Relaxed structures: I4/mmm Cs2HgO2(001) on I41/a BaAu2O4(112)

6 cells of Cs2HgO2(001) on 2 of BaAu2O4(112), with [010] along [1-10]; the film is strained by +5.0% and +4.3% in the plane and −2.6% along its normal. The learned potential PET-MAD placed the film on the substrate, for up to three pairs of terminations. DFT then relaxed up to 6 Å on each side of the interface, with the rest of the substrate held and the rest of the film rigid, and the same atoms of each slab alone.

The interface (48 Au, 24 Ba, 36 Cs, 18 Hg and 132 O atoms), relaxed in r2SCAN+rVV10:
258
Lattice="0 9.0873 0 -13.7235 0 0 0 0 56" pbc="T T F"
O -13.669 6.757 7.468
O -6.807 6.757 7.468
Au -12.075 5.747 8.044
Au -5.214 5.747 8.044
O -11.758 8.831 8.209
O -4.896 8.831 8.209
O -7.552 2.382 8.265
O -0.69 2.382 8.265
Au -13.545 8.186 8.872
Au -6.683 8.186 8.872
O -8.7 2.078 8.988
O -1.838 2.078 8.988
Ba -11.78 2.261 8.989
Ba -4.918 2.261 8.989
Ba -8.217 4.827 9.022
Ba -1.356 4.827 9.022
Au -10.137 8.091 9.092
Au -3.276 8.091 9.092
O -10.776 4.792 9.259
O -3.915 4.792 9.259
O -8.322 7.433 9.728
O -1.46 7.433 9.728
O -13.398 0.555 10.264
O -6.537 0.555 10.264
Au -8.346 1.225 10.796
Au -1.485 1.225 10.796
O -12.964 3.973 10.764
O -6.102 3.973 10.764
Au -11.763 5.579 10.876
Au -4.901 5.579 10.876
O -10.693 7.257 10.935
O -3.831 7.257 10.935
O -10.227 1.804 11.281
O -3.365 1.804 11.281
O -8.605 4.174 11.764
O -1.743 4.174 11.764
O -12.756 6.395 12.412
O -5.894 6.395 12.412
Ba -12.012 0.013 12.487
Ba -5.151 0.013 12.487
Au -10.323 3.416 12.477
Au -6.902 3.396 12.499
Au -3.461 3.416 12.477
Au -0.04 3.396 12.499
Ba -8.566 6.835 12.495
Ba -1.704 6.835 12.495
O -7.913 0.387 12.595
O -1.051 0.387 12.595
O -12.033 2.657 13.236
O -5.171 2.657 13.236
O -10.426 5.09 13.604
O -3.564 5.09 13.604
Au -8.815 1.136 14.211
Au -1.953 1.136 14.211
O -7.715 2.818 14.24
O -0.853 2.818 14.24
Au -12.246 5.68 14.211
Au -5.384 5.68 14.211
O -9.915 8.541 14.182
O -3.054 8.541 14.182
O -7.204 6.269 14.818
O -0.342 6.269 14.818
O -12.459 8.702 15.186
O -5.597 8.702 15.186
O -9.748 1.886 15.822
O -2.886 1.886 15.822
Ba -12.457 2.272 15.914
Ba -5.595 2.272 15.914
Ba -9.026 4.544 15.914
Ba -2.164 4.544 15.914
Au -10.741 7.951 15.914
Au -7.311 7.951 15.914
Au -3.88 7.951 15.914
Au -0.449 7.951 15.914
O -11.735 4.929 16.005
O -4.874 4.929 16.005
O -9.024 7.201 16.641
O -2.162 7.201 16.641
O -7.417 0.546 17.009
O -0.555 0.546 17.009
Au -9.237 1.136 17.616
Au -2.375 1.136 17.616
O -6.907 3.997 17.587
O -0.045 3.997 17.587
Au -12.668 5.68 17.616
Au -5.806 5.68 17.616
O -11.568 7.362 17.645
O -4.706 7.362 17.645
O -11.057 1.726 18.223
O -4.195 1.726 18.223
O -9.45 4.158 18.591
O -2.588 4.158 18.591
O -13.601 6.43 19.227
O -6.739 6.43 19.227
Ba -12.879 0 19.318
Ba -6.017 0 19.318
Au -11.164 3.408 19.318
Au -7.733 3.408 19.318
Au -4.302 3.408 19.318
Au -0.871 3.408 19.318
Ba -9.448 6.816 19.318
Ba -2.586 6.816 19.318
O -8.727 0.386 19.41
O -1.865 0.386 19.41
O -12.877 2.657 20.046
O -6.015 2.657 20.046
O -11.27 5.09 20.414
O -4.408 5.09 20.414
Au -9.659 1.136 21.021
Au -2.798 1.136 21.021
O -8.559 2.818 21.05
O -1.697 2.818 21.05
Au -13.09 5.68 21.021
Au -6.228 5.68 21.021
O -10.76 8.541 20.992
O -3.898 8.541 20.992
O -8.048 6.269 21.628
O -1.187 6.269 21.628
O -13.303 8.702 21.996
O -6.441 8.702 21.996
O -3.747 1.785 22.639
O -10.615 1.917 22.583
Ba -13.315 2.328 22.743
Ba -6.449 2.327 22.712
Ba -9.87 4.545 22.734
Ba -3.038 4.543 22.658
Au -4.723 7.949 22.71
Au -11.572 7.975 22.727
Au -8.149 7.952 22.701
Au -1.285 7.958 22.741
O -5.71 4.96 22.829
O -12.585 5.013 22.87
O -9.86 7.207 23.431
O -3.01 7.2 23.426
O -8.259 0.578 23.729
O -1.369 0.521 23.919
Au -10.088 1.114 24.337
O -7.717 4.033 24.431
O -0.974 4.274 24.416
O -5.513 7.347 24.44
Au -3.206 1.16 24.46
Au -6.687 5.711 24.455
Au -13.54 5.863 24.497
O -12.318 7.44 24.504
O -11.894 1.699 24.948
O -5.064 1.696 24.96
O -3.452 3.958 25.309
O -10.189 3.995 25.41
Au -1.69 3.152 25.878
O -9.591 0.234 26.046
O -7.607 6.496 26.002
Ba -3.421 6.546 26
O -0.823 6.654 26.012
Ba -6.82 9.059 25.956
Au -11.929 3.374 26.093
Ba -10.185 6.649 26.101
Au -8.534 3.174 26.197
Au -5.108 3.291 26.203
Ba -13.473 9.072 26.212
O -2.506 1.263 26.465
O -13.697 2.624 26.716
O -6.811 2.502 26.936
O -11.915 4.917 27.269
O -4.369 8.518 27.322
O -5.015 4.8 27.428
Au -9.858 1.236 27.745
Au -3.822 1.157 28.017
O -11.364 9.016 28.004
Cs -6.372 7.082 28.985
Cs -2.654 3.977 29.252
Cs -1.835 7.754 29.287
Cs -12.682 2.879 29.422
O -9.784 2.14 29.527
Cs -7.017 3.506 29.549
Cs -11.502 6.667 29.523
O -5.035 1.234 29.553
O -0.336 5.435 30.126
O -8.73 5.918 30.15
O -1.727 1.41 30.35
O -3.962 6.292 30.357
Hg -9.587 1.3 31.357
Hg -4.524 0.972 31.5
Hg -9.084 5.607 32.032
Hg -0.813 1.087 32.053
Hg -0.335 5.447 32.064
Hg -4.582 5.77 32.118
O -9.39 0.804 33.235
O -4.442 0.872 33.459
O -0.067 0.858 33.861
O -9.389 5.36 33.957
O -5.092 5.357 33.965
O -0.289 5.449 34.014
Cs -11.675 3.257 34.146
Cs -7.101 3.257 34.146
Cs -2.526 3.257 34.146
Cs -11.675 7.801 34.146
Cs -7.101 7.801 34.146
Cs -2.526 7.801 34.146
Cs -9.389 0.986 36.645
Cs -4.814 0.986 36.645
Cs -0.24 0.986 36.645
Cs -9.389 5.529 36.645
Cs -4.814 5.529 36.645
Cs -0.24 5.529 36.645
O -11.677 3.256 36.965
O -7.102 3.256 36.965
O -2.528 3.256 36.965
O -11.677 7.8 36.965
O -7.102 7.8 36.965
O -2.528 7.8 36.965
Hg -11.676 3.257 38.946
Hg -7.102 3.257 38.946
Hg -2.527 3.257 38.946
Hg -11.676 7.8 38.946
Hg -7.102 7.8 38.946
Hg -2.527 7.8 38.946
O -11.676 3.256 40.928
O -7.101 3.256 40.928
O -2.527 3.256 40.928
O -11.676 7.8 40.928
O -7.101 7.8 40.928
O -2.527 7.8 40.928
Cs -9.388 0.986 41.248
Cs -4.813 0.986 41.248
Cs -0.239 0.986 41.248
Cs -9.388 5.529 41.248
Cs -4.813 5.529 41.248
Cs -0.239 5.529 41.248
Cs -11.676 3.257 43.747
Cs -7.101 3.257 43.747
Cs -2.527 3.257 43.747
Cs -11.676 7.801 43.747
Cs -7.101 7.801 43.747
Cs -2.527 7.801 43.747
O -9.389 0.985 44.066
O -4.815 0.985 44.066
O -0.24 0.985 44.066
O -9.389 5.528 44.066
O -4.815 5.528 44.066
O -0.24 5.528 44.066
Hg -9.387 0.991 46.032
Hg -4.812 0.991 46.032
Hg -0.238 0.991 46.032
Hg -9.387 5.535 46.032
Hg -4.812 5.535 46.032
Hg -0.238 5.535 46.032
O -9.384 0.997 47.994
O -4.809 0.997 47.994
O -0.235 0.997 47.994
O -9.384 5.541 47.994
O -4.809 5.541 47.994
O -0.235 5.541 47.994
Cs -11.675 3.264 48.407
Cs -7.1 3.264 48.407
Cs -2.526 3.264 48.407
Cs -11.675 7.807 48.407
Cs -7.1 7.807 48.407
Cs -2.526 7.807 48.407

The strained slab of I4/mmm Cs2HgO2(001) alone (36 Cs, 18 Hg and 36 O atoms), relaxed in r2SCAN+rVV10:
90
Lattice="0 9.0873 0 -13.7235 0 0 0 0 32" pbc="T T F"
Cs -11.634 3.24 6.606
Cs -7.062 3.237 6.607
Cs -2.487 3.235 6.608
Cs -11.644 7.783 6.607
Cs -7.069 7.783 6.607
Cs -2.493 7.778 6.606
O -9.339 0.988 6.962
O -4.764 0.989 6.961
O -0.19 0.98 6.962
O -9.337 5.529 6.962
O -4.763 5.533 6.962
O -0.186 5.525 6.961
Hg -9.351 0.969 8.925
Hg -4.776 0.969 8.924
Hg -0.202 0.968 8.924
Hg -9.35 5.512 8.925
Hg -4.776 5.513 8.925
Hg -0.2 5.511 8.924
O -9.361 0.954 10.89
O -4.786 0.952 10.889
O -0.212 0.957 10.89
O -9.361 5.498 10.89
O -4.787 5.496 10.89
O -0.211 5.499 10.889
Cs -11.641 3.224 11.209
Cs -7.067 3.224 11.209
Cs -2.492 3.224 11.209
Cs -11.641 7.768 11.209
Cs -7.067 7.768 11.209
Cs -2.492 7.768 11.209
Cs -9.355 0.952 13.708
Cs -4.78 0.952 13.708
Cs -0.206 0.952 13.708
Cs -9.355 5.496 13.708
Cs -4.78 5.496 13.708
Cs -0.206 5.496 13.708
O -11.643 3.223 14.027
O -7.068 3.223 14.027
O -2.494 3.223 14.027
O -11.643 7.767 14.027
O -7.068 7.767 14.027
O -2.494 7.767 14.027
Hg -11.643 3.223 16.009
Hg -7.068 3.223 16.009
Hg -2.494 3.223 16.009
Hg -11.643 7.767 16.009
Hg -7.068 7.767 16.009
Hg -2.494 7.767 16.009
O -11.642 3.223 17.991
O -7.068 3.223 17.991
O -2.493 3.223 17.991
O -11.642 7.767 17.991
O -7.068 7.767 17.991
O -2.493 7.767 17.991
Cs -9.354 0.952 18.311
Cs -4.779 0.952 18.311
Cs -0.205 0.952 18.311
Cs -9.354 5.496 18.311
Cs -4.779 5.496 18.311
Cs -0.205 5.496 18.311
Cs -11.642 3.224 20.809
Cs -7.068 3.224 20.809
Cs -2.493 3.224 20.809
Cs -11.642 7.768 20.809
Cs -7.068 7.768 20.809
Cs -2.493 7.768 20.809
O -9.355 0.951 21.129
O -4.781 0.951 21.129
O -0.206 0.951 21.129
O -9.355 5.495 21.129
O -4.781 5.495 21.129
O -0.206 5.495 21.129
Hg -9.353 0.958 23.094
Hg -4.779 0.958 23.094
Hg -0.204 0.958 23.094
Hg -9.353 5.501 23.094
Hg -4.779 5.501 23.094
Hg -0.204 5.501 23.094
O -9.35 0.964 25.057
O -4.776 0.964 25.057
O -0.201 0.964 25.057
O -9.35 5.508 25.057
O -4.776 5.508 25.057
O -0.201 5.508 25.057
Cs -11.641 3.23 25.47
Cs -7.066 3.23 25.47
Cs -2.492 3.23 25.47
Cs -11.641 7.774 25.47
Cs -7.066 7.774 25.47
Cs -2.492 7.774 25.47
